Relaxed structures from a DFT study of H2Se adsorbed on Si(111), with one H on each top Si atom

They can include metastable forms and reference structures, such as a clean host or a free molecule. Learned potentials proposed many of the starting structures, and made any amorphous part.

A slab (H20SeSi54), relaxed in r2SCAN+rVV10 with the first 27 atoms held:
75
Lattice="11.531 0 0 -5.7655 9.9862 0 0 0 27" pbc="T T F"
H 1.922 1.11 5
H 5.766 1.11 5
H 9.609 1.11 5
H 0 4.438 5
H 3.844 4.438 5
H 7.687 4.438 5
H -1.922 7.767 5
H 1.922 7.767 5
H 5.766 7.767 5
Si 1.922 1.11 6.496
Si 5.766 1.11 6.496
Si 9.609 1.11 6.496
Si 0 4.438 6.496
Si 3.844 4.438 6.496
Si 7.687 4.438 6.496
Si -1.922 7.767 6.496
Si 1.922 7.767 6.496
Si 5.766 7.767 6.496
Si 0 0 7.28
Si 3.844 0 7.28
Si 7.687 0 7.28
Si -1.922 3.329 7.28
Si 1.922 3.329 7.28
Si 5.766 3.329 7.28
Si -3.844 6.657 7.28
Si 0 6.657 7.28
Si 3.844 6.657 7.28
Si 0 0 9.629
Si 3.844 -0.001 9.629
Si 7.687 -0.001 9.629
Si -1.921 3.329 9.629
Si 1.922 3.329 9.629
Si 5.766 3.329 9.63
Si -3.844 6.657 9.63
Si 0 6.658 9.628
Si 3.845 6.657 9.63
Si 0.001 2.219 10.416
Si 3.844 2.218 10.414
Si 7.688 2.218 10.414
Si -1.92 5.548 10.414
Si 1.922 5.548 10.414
Si 5.766 5.547 10.421
Si -3.843 8.876 10.415
Si 0.001 8.877 10.418
Si 3.844 8.876 10.415
Si 0.001 2.219 12.768
Si 3.844 2.218 12.765
Si 7.69 2.218 12.765
Si -1.919 5.548 12.764
Si 1.921 5.548 12.764
Si 5.767 5.544 12.775
Si -3.841 8.876 12.766
Si 0.001 8.876 12.77
Si 3.843 8.876 12.766
Si 1.923 1.108 13.53
Si 5.767 1.111 13.528
Si 9.611 1.108 13.53
Si 0.002 4.438 13.53
Si 3.839 4.436 13.528
Si 7.695 4.435 13.528
Si -1.92 7.765 13.531
Si 1.924 7.765 13.531
Si 5.767 7.768 13.525
H 1.926 1.108 15.025
H 5.767 1.116 15.025
H 9.609 1.108 15.025
H 0.002 4.439 15.025
H 3.826 4.431 15.023
H 7.709 4.431 15.023
H -1.923 7.763 15.027
H 1.927 7.763 15.027
H 5.767 7.781 15.022
H 5.769 5.851 16.464
H 5.764 3.824 16.935
Se 5.771 5.071 17.703

A slab (H20SeSi54), relaxed in r2SCAN+rVV10 with the first 27 atoms held:
75
Lattice="11.531 0 0 -5.7655 9.9862 0 0 0 27" pbc="T T F"
H 1.922 1.11 5
H 5.766 1.11 5
H 9.609 1.11 5
H 0 4.438 5
H 3.844 4.438 5
H 7.687 4.438 5
H -1.922 7.767 5
H 1.922 7.767 5
H 5.766 7.767 5
Si 1.922 1.11 6.496
Si 5.766 1.11 6.496
Si 9.609 1.11 6.496
Si 0 4.438 6.496
Si 3.844 4.438 6.496
Si 7.687 4.438 6.496
Si -1.922 7.767 6.496
Si 1.922 7.767 6.496
Si 5.766 7.767 6.496
Si 0 0 7.28
Si 3.844 0 7.28
Si 7.687 0 7.28
Si -1.922 3.329 7.28
Si 1.922 3.329 7.28
Si 5.766 3.329 7.28
Si -3.844 6.657 7.28
Si 0 6.657 7.28
Si 3.844 6.657 7.28
Si 0 0 9.629
Si 3.845 0 9.629
Si 7.688 0 9.629
Si -1.921 3.328 9.629
Si 1.922 3.329 9.63
Si 5.766 3.328 9.629
Si -3.844 6.657 9.627
Si 0 6.657 9.629
Si 3.844 6.657 9.629
Si 0.001 2.219 10.418
Si 3.845 2.219 10.417
Si 7.689 2.219 10.417
Si -1.922 5.548 10.413
Si 1.923 5.547 10.417
Si 5.766 5.548 10.414
Si -3.843 8.875 10.412
Si 0.001 8.876 10.417
Si 3.845 8.876 10.416
Si 0.002 2.22 12.77
Si 3.846 2.217 12.769
Si 7.688 2.219 12.769
Si -1.923 5.549 12.762
Si 1.921 5.549 12.769
Si 5.769 5.548 12.765
Si -3.842 8.872 12.762
Si 0.001 8.876 12.769
Si 3.845 8.876 12.768
Si 1.924 1.103 13.525
Si 5.768 1.108 13.533
Si 9.612 1.109 13.53
Si -0.003 4.441 13.528
Si 3.846 4.438 13.523
Si 7.69 4.438 13.53
Si -1.92 7.765 13.53
Si 1.923 7.767 13.532
Si 5.768 7.766 13.528
H 1.929 1.088 15.02
H 5.767 1.109 15.028
H 9.613 1.109 15.027
H -0.011 4.45 15.023
H 3.857 4.446 15.021
H 7.691 4.44 15.025
H -1.924 7.764 15.025
H 1.925 7.766 15.027
H 5.771 7.766 15.024
H 2.277 3.491 16.55
H 0.555 2.35 16.779
Se 1.444 3.082 17.683

A slab (H20SeSi54), relaxed in r2SCAN+rVV10 with the first 27 atoms held:
75
Lattice="11.531 0 0 -5.7655 9.9862 0 0 0 27" pbc="T T F"
H 1.922 1.11 5
H 5.766 1.11 5
H 9.609 1.11 5
H 0 4.438 5
H 3.844 4.438 5
H 7.687 4.438 5
H -1.922 7.767 5
H 1.922 7.767 5
H 5.766 7.767 5
Si 1.922 1.11 6.496
Si 5.766 1.11 6.496
Si 9.609 1.11 6.496
Si 0 4.438 6.496
Si 3.844 4.438 6.496
Si 7.687 4.438 6.496
Si -1.922 7.767 6.496
Si 1.922 7.767 6.496
Si 5.766 7.767 6.496
Si 0 0 7.28
Si 3.844 0 7.28
Si 7.687 0 7.28
Si -1.922 3.329 7.28
Si 1.922 3.329 7.28
Si 5.766 3.329 7.28
Si -3.844 6.657 7.28
Si 0 6.657 7.28
Si 3.844 6.657 7.28
Si 0.001 -0.001 9.629
Si 3.844 -0.001 9.629
Si 7.688 0 9.63
Si -1.922 3.329 9.63
Si 1.922 3.329 9.629
Si 5.766 3.329 9.63
Si -3.843 6.657 9.629
Si 0.001 6.657 9.628
Si 3.843 6.657 9.629
Si 0.001 2.219 10.415
Si 3.844 2.219 10.415
Si 7.688 2.219 10.42
Si -1.921 5.548 10.414
Si 1.923 5.547 10.418
Si 5.766 5.548 10.415
Si -3.843 8.876 10.416
Si 0.001 8.875 10.414
Si 3.844 8.876 10.415
Si 0.003 2.22 12.765
Si 3.844 2.219 12.765
Si 7.687 2.221 12.775
Si -1.92 5.548 12.765
Si 1.923 5.547 12.77
Si 5.766 5.548 12.765
Si -3.843 8.875 12.768
Si 0.001 8.873 12.765
Si 3.844 8.873 12.766
Si 1.923 1.108 13.529
Si 5.764 1.105 13.525
Si 9.613 1.107 13.523
Si 0 4.438 13.53
Si 3.847 4.437 13.529
Si 7.689 4.444 13.53
Si -1.92 7.766 13.53
Si 1.923 7.766 13.532
Si 5.767 7.766 13.531
H 1.924 1.111 15.025
H 5.754 1.092 15.021
H 9.625 1.099 15.021
H -0.004 4.434 15.026
H 3.85 4.434 15.026
H 7.69 4.457 15.024
H -1.918 7.765 15.025
H 1.923 7.77 15.027
H 5.766 7.765 15.026
H 8.299 2.127 16.624
H 6.305 2.68 16.818
Se 7.43 2.51 17.74
